Relaxed structures from a DFT study of the aqueous cleavage of the Si-O bond of Si(OH)3-OSi(OH)3 (a cluster model of SiO2) by two HF; 3 further explicit waters, its parts already together

They can include metastable forms and fragments. Learned potentials proposed many of the starting structures.

The reactants' complex (2 F, 14 H, 10 O and 2 Si atoms, singlet), relaxed in B3LYP-D4 in a continuum of water:
28
pbc="F F F"
O -0.231 -0.424 1.97
Si 1.152 -1.042 1.343
O 1.572 -2.472 2.012
O 2.347 0.025 1.6
O 0.948 -1.38 -0.237
Si 0.278 -1.131 -1.687
O 1.256 -1.635 -2.886
O -1.16 -1.919 -1.635
O -0.043 0.451 -1.953
F 2.002 2.439 0.571
F 1.895 2.154 -1.703
O -2.557 -0.822 0.544
O -0.497 2.317 1.509
O -1.904 1.545 -0.403
H -1.1 -0.673 1.574
H 1.731 -2.515 2.967
H 2.255 0.945 1.243
H 1.657 -2.517 -2.842
H -1.682 -2.01 -2.447
H 0.708 1.107 -1.932
H -2.297 -1.397 -0.209
H 1.96 2.305 -0.63
H -1.24 1.198 -1.075
H -3.418 -1.137 0.858
H 0.41 2.504 1.161
H -1.314 1.946 0.392
H -0.404 1.426 1.916
H -2.326 0.711 -0.02

The products' complex (2 F, 14 H, 10 O and 2 Si atoms, singlet), relaxed in B3LYP-D4 in a continuum of water:
28
pbc="F F F"
O -1.722 1.244 -1.353
Si -0.915 0.044 -2.085
O -1.063 0.269 -3.697
O -1.455 -1.445 -1.61
O 0.685 0.042 -1.767
Si 1.616 2.1 1.018
O 1.632 0.587 1.64
O 0.255 2.855 1.458
O 1.956 2.109 -0.567
F -1.893 1.366 1.225
F 2.791 2.962 1.694
O -0.611 -2.5 0.766
O 1.849 -1.543 0.042
O -0.748 -0.437 2.322
H -1.815 1.264 -0.36
H -1.875 0.667 -4.044
H -2.386 -1.67 -1.769
H 1.894 -0.184 1.066
H -0.608 2.367 1.376
H 1.503 1.43 -1.127
H -1.002 -3.353 1.011
H 1.108 -0.648 -1.188
H -1.334 0.323 1.839
H -1.007 -2.236 -0.1
H 2.609 -2.117 -0.145
H 1.121 -2.122 0.367
H 0.188 -0.097 2.24
H -0.772 -1.28 1.751

An intermediate (2 F, 14 H, 10 O and 2 Si atoms, singlet), relaxed in B3LYP-D4 in a continuum of water:
28
pbc="F F F"
O -1.456 2.73 0.392
Si -1.44 1.224 0.985
O -2.288 0.162 0.031
O -2.133 1.364 2.458
O 0.049 0.604 0.991
Si 1.105 -0.503 1.589
O 2.087 -0.23 -0.08
O 2.444 0.024 2.401
O 0.995 -2.1 1.107
F 0.261 -0.772 3.019
F 0.935 0.617 -2.136
O -1.015 -0.825 -2.075
O 0.003 3.067 -1.809
O 0.08 -2.99 -1.295
H -0.919 2.905 -0.433
H -3.233 0.323 -0.117
H -2.198 0.576 3.017
H 1.602 0.122 -0.906
H 3.178 0.33 1.85
H 0.593 -2.677 1.776
H 0.411 2.175 -1.96
H 2.665 -0.955 -0.369
H -0.632 -1.738 -1.783
H -0.182 -0.182 -2.151
H 0.75 3.669 -1.668
H -1.559 -0.482 -1.305
H -0.537 -3.717 -1.118
H 0.437 -2.719 -0.411

An intermediate (2 F, 14 H, 10 O and 2 Si atoms, singlet), relaxed in B3LYP-D4 in a continuum of water:
28
pbc="F F F"
O -3.009 0.537 0.001
Si -1.685 0.835 -0.904
O -1.884 2.295 -1.626
O -1.531 -0.348 -2.067
O -0.317 0.778 -0.083
Si 1.157 1.611 0.2
O 0.494 3.06 -0.347
O 1.947 0.584 -0.908
O 1.092 1.146 1.822
F -2.456 -1.01 2.118
F 2.673 2.406 0.492
O 0.658 -2.978 0.352
O 0.822 -1.477 -1.784
O -0.101 -1.2 2.362
H -2.885 -0.068 0.771
H -1.153 2.899 -1.373
H -2.312 -0.752 -2.473
H 1.107 3.809 -0.349
H 2.899 0.721 -1.018
H 1.865 1.401 2.346
H -0.017 -3.674 0.277
H 1.343 -0.632 -1.443
H 0.217 -1.825 1.669
H 1.487 -3.449 0.54
H -0.113 -1.154 -1.978
H 0.756 -2.105 -0.991
H -1.397 -1.086 2.224
H 0.341 -0.325 2.172
